Relaxed structures from a DFT study of the aqueous cleavage of the Sc-O bond of Sc(OH)2(H2O)-OSc(OH)2(H2O) (a cluster model of Sc2O3) by H2O2 (keeping its O-O bond); 3 further explicit waters

They can include metastable forms and fragments. Learned potentials proposed many of the starting structures.

The reactants' complex (16 H, 12 O and 2 Sc atoms, singlet), relaxed in B3LYP-D4 in a continuum of water:
30
pbc="F F F"
O -1.932 -0.725 2.028
Sc -1.045 -1.92 0.702
O -1.722 -1.635 -1.177
O -1.14 -3.793 1.201
O 0.887 -1.314 0.513
Sc 1.588 0.382 -0.518
O 2.195 1.361 1.142
O 3.33 -0.332 -1.111
O 1.881 2.093 -1.968
O 0.51 1.167 3.136
O -0.748 1.519 2.514
O -2.589 0.877 -1.452
O -0.295 1.519 -0.181
O 0.423 -0.484 -2.245
H -2.484 -1.062 2.748
H -2.137 -2.345 -1.688
H -1.356 -4.2 2.051
H 3.109 1.273 1.448
H 1.174 1.24 2.369
H 3.505 -0.811 -1.932
H 1.406 2.921 -1.794
H -0.502 1.629 0.779
H -1.215 0.62 2.403
H 2.79 2.346 -2.192
H -3.373 1.036 -0.906
H -2.406 -0.1 -1.376
H -1.155 1.325 -0.639
H 1.555 -1.77 1.046
H 0.163 0.136 -2.943
H -0.416 -0.952 -1.957

The products' complex (16 H, 12 O and 2 Sc atoms, singlet), relaxed in B3LYP-D4 in a continuum of water:
30
pbc="F F F"
O -1.108 1.117 1.919
Sc -1.369 -0.854 1.554
O -2.869 -0.347 -0.023
O -2.724 -1.678 2.698
O -0.696 -2.089 -0.108
Sc 1.816 0.485 -0.824
O 0.421 -1.273 2.412
O 0.763 0.746 -2.528
O 2.194 0.26 1.349
O 3.739 0.749 -1.419
O 3.414 2.07 -0.857
O -1.862 0.534 -2.3
O 0.35 1.933 -0.037
O 1.68 -1.535 -0.852
H -1.877 1.698 2.008
H -2.491 -0.012 -0.893
H -2.563 -2.021 3.588
H 2.248 1.065 1.886
H 0.761 -2.179 2.393
H 1.073 0.298 -3.328
H 1.516 -0.354 1.815
H -0.252 2.3 -0.702
H -0.86 0.588 -2.402
H 3.36 2.652 -1.638
H -2.174 0.029 -3.066
H -3.563 0.28 0.229
H -0.237 1.654 0.756
H -1.247 -2.158 -0.902
H 0.268 -1.912 -0.428
H 2.289 -2.047 -0.299

An intermediate (16 H, 12 O and 2 Sc atoms, singlet), relaxed in B3LYP-D4 in a continuum of water:
30
pbc="F F F"
O 2.455 0.351 1.185
Sc 0.743 1.44 1.207
O -0.978 0.59 1.92
O 0.791 3.379 0.823
O 0.302 0.745 -0.686
Sc 0.175 -1.333 -1.277
O 1.141 2.032 3.366
O -1.936 -0.644 -1.807
O -0.355 -3.2 -1.794
O 2.205 -1.442 -1.529
O 1.965 -1.778 -0.121
O -2.98 0.862 0.155
O -0.847 -1.724 0.693
O 0.362 -0.666 -3.439
H 3.012 0.238 1.968
H -1.239 0.639 2.85
H 0.886 3.738 -0.07
H 1.894 2.621 3.537
H 1.198 1.334 4.038
H -2.363 -0.077 -1.103
H 0.134 -3.69 -2.469
H -2.264 0.828 0.852
H -0.933 -0.893 1.258
H 2.236 -0.933 0.412
H -3.05 1.795 -0.095
H -2.556 -1.368 -1.978
H -0.393 -2.376 1.247
H -0.282 1.326 -1.194
H -0.424 -0.763 -3.999
H 1.1 -1.034 -3.951

An intermediate (16 H, 12 O and 2 Sc atoms, singlet), relaxed in B3LYP-D4 in a continuum of water:
30
pbc="F F F"
O 2.318 0.289 0.949
Sc 0.647 1.441 1.132
O -1.001 0.531 1.932
O 0.673 3.393 0.841
O 0.028 0.825 -0.736
Sc -0.201 -1.2 -1.444
O 1.417 1.906 3.213
O -0.594 -3.072 -1.984
O 0.793 -0.662 -3.129
O 2.884 -1.347 -1.724
O 1.909 -1.552 -0.673
O -3.171 0.755 0.381
O -0.695 -1.725 0.66
O -2.286 -0.585 -1.72
H 2.964 0.129 1.65
H -1.159 0.511 2.886
H 0.26 3.835 0.087
H 1.598 1.174 3.825
H 0.952 2.579 3.736
H 2.269 -1.026 -2.456
H 0.697 -1.211 -3.92
H -3.314 1.694 0.192
H -0.84 -0.927 1.263
H 2.141 -0.794 0.036
H -2.389 0.726 1.004
H -0.303 -3.492 -2.804
H -0.11 -2.334 1.135
H 0.109 1.469 -1.454
H -2.666 -0.051 -0.956
H -2.93 -1.282 -1.92

An intermediate (16 H, 12 O and 2 Sc atoms, singlet), relaxed in B3LYP-D4 in a continuum of water:
30
pbc="F F F"
O 0.606 0.227 2.704
Sc -1.162 -0.374 2.005
O -2.497 -0.427 3.437
O -0.782 -2.338 1.708
O -0.935 -0.294 -0.307
Sc 0.809 1.161 -1.233
O -1.925 1.597 1.402
O 2.315 2.203 -1.942
O -0.284 2.563 -0.28
O 1.664 -0.958 -1.897
O 1.309 -1.213 -3.274
O 0.107 -2.731 -0.664
O -0.21 0.811 -2.967
O 1.952 0.525 0.526
H 0.688 0.986 3.3
H -2.679 -1.211 3.974
H -0.609 -2.933 2.451
H 0.039 3.464 -0.148
H -2.172 2.22 2.101
H 2.378 2.5 -2.86
H -1.291 2.087 0.753
H -0.191 -2.751 0.31
H -1.759 -0.038 -0.754
H 0.632 -0.46 -3.397
H -0.347 -3.449 -1.127
H 1.185 -1.688 -1.411
H -0.221 1.492 -3.654
H -0.714 -1.206 -0.639
H 2.615 -0.178 0.46
H 1.481 0.413 1.424
